Relaxed surfaces of Rh5Al3 (Cmmm)

Miller indices refer to the conventional cell with roughly a = 6.5 Å, b = 8.3 Å, c = 4.1 Å. A slab's termination, or an adsorbate's site, needn't be the most stable one. Unless it was free, the lattice is the bulk crystal's, which may come from another functional.

A (221) slab (15 Al and 25 Rh atoms), relaxed in r2SCAN:
40
Lattice="5.2278 0 0 1.3392 9.6197 0 0 0 23.1527" pbc="T T F"
Rh 5.415 8.418 7.202
Rh 0.874 1.248 7.29
Al 3.484 1.21 7.284
Al 5.261 3.692 7.278
Rh 1.524 6.083 7.261
Al 2.825 8.326 7.351
Rh 2.615 3.591 7.457
Rh 4.127 5.983 7.518
Rh 1.363 9.439 9.281
Al 1.685 2.31 9.434
Rh 4.355 2.339 9.38
Al 5.154 7.208 9.402
Rh 3.974 9.552 9.429
Al 3.448 4.694 9.523
Rh 0.809 4.776 9.463
Rh 2.505 7.039 9.588
Rh 0.962 1.029 11.548
Al 3.63 1.105 11.475
Rh 2.614 3.483 11.576
Rh 5.228 3.483 11.576
Rh 4.266 5.937 11.604
Al 3.284 8.292 11.576
Rh 5.897 8.292 11.576
Al 1.598 5.86 11.678
Al 1.78 2.271 13.629
Rh 4.062 9.546 13.564
Rh 4.418 2.189 13.69
Al 3.543 4.655 13.719
Rh 2.593 7.033 13.724
Rh 0.873 4.626 13.773
Al 1.413 9.376 13.751
Rh 5.204 7.146 13.872
Rh 1.101 0.982 15.635
Rh 2.613 3.375 15.696
Al 3.742 8.259 15.801
Rh 3.703 0.882 15.892
Al 5.195 3.273 15.875
Rh 4.354 5.717 15.863
Al 1.744 5.755 15.869
Rh 1.152 8.167 15.951

A (221) slab with AlRh7 beyond the crystal's formula (13 Al and 27 Rh atoms), relaxed in r2SCAN:
40
Lattice="5.2278 0 0 1.3392 9.6197 0 0 0 23.1527" pbc="T T F"
Rh 0.336 1.433 7.199
Rh 5.304 8.649 7.237
Al 2.908 1.279 7.266
Al 4.983 3.875 7.267
Rh 1.352 6.324 7.268
Rh 2.662 8.536 7.299
Rh 2.323 3.74 7.433
Rh 3.939 6.172 7.469
Rh 4.092 2.442 9.331
Rh 1.362 9.61 9.281
Al 1.45 2.349 9.438
Rh 5.882 4.844 9.442
Al 5.111 7.287 9.37
Al 3.285 4.778 9.474
Rh 3.958 9.584 9.519
Rh 2.451 7.118 9.575
Al 3.694 1.125 11.497
Rh 4.197 5.944 11.521
Rh 1.031 1.021 11.631
Rh 2.614 3.483 11.576
Rh 5.228 3.483 11.576
Al 3.284 8.292 11.576
Rh 5.897 8.292 11.576
Al 1.534 5.841 11.655
Rh 2.609 7.001 13.634
Rh 4.116 9.467 13.577
Rh 4.574 2.121 13.711
Al 1.943 2.187 13.679
Al 3.778 4.616 13.715
Rh 1.136 4.523 13.822
Al 1.456 9.298 13.783
Rh 5.205 6.975 13.872
Rh 1.289 0.793 15.684
Rh 2.905 3.226 15.719
Rh 3.875 0.641 15.885
Al 5.473 3.09 15.886
Al 2.32 5.686 15.887
Rh 1.263 7.936 15.916
Rh 3.905 8.049 15.854
Rh 4.892 5.532 15.954

A (221) slab with Al2Rh14 beyond the crystal's formula (11 Al and 29 Rh atoms), relaxed in r2SCAN:
40
Lattice="5.2278 0 0 1.3392 9.6197 0 0 0 23.1527" pbc="T T F"
Rh 0.278 1.529 7.234
Rh 5.235 8.664 7.237
Al 2.847 1.264 7.283
Rh 4.906 4.06 7.315
Rh 1.158 6.197 7.329
Rh 3.784 6.371 7.316
Rh 2.559 8.629 7.294
Rh 2.264 3.718 7.508
Rh 5.2 0.004 9.265
Rh 4.013 2.399 9.326
Al 5.116 7.254 9.338
Al 3.479 4.819 9.415
Al 1.395 2.31 9.492
Rh 0.882 4.819 9.524
Rh 2.492 7.17 9.529
Rh 3.912 9.563 9.534
Al 3.626 1.097 11.485
Rh 4.258 5.97 11.477
Rh 2.614 3.483 11.576
Rh 5.228 3.483 11.576
Al 3.284 8.292 11.576
Rh 5.897 8.292 11.576
Rh 0.97 0.996 11.676
Al 1.602 5.868 11.668
Rh 4.346 2.146 13.629
Rh 2.655 7.022 13.619
Rh 4.075 9.415 13.624
Al 1.749 2.146 13.738
Al 3.832 4.656 13.661
Rh 1.215 4.566 13.826
Al 1.451 9.331 13.814
Rh 5.255 6.961 13.888
Rh 2.964 3.247 15.645
Rh 1.444 0.594 15.836
Rh 4.07 0.768 15.823
Rh 5.55 2.906 15.838
Rh 4.949 5.436 15.919
Al 2.381 5.701 15.87
Rh 1.332 7.921 15.916
Rh 4.008 7.956 15.858
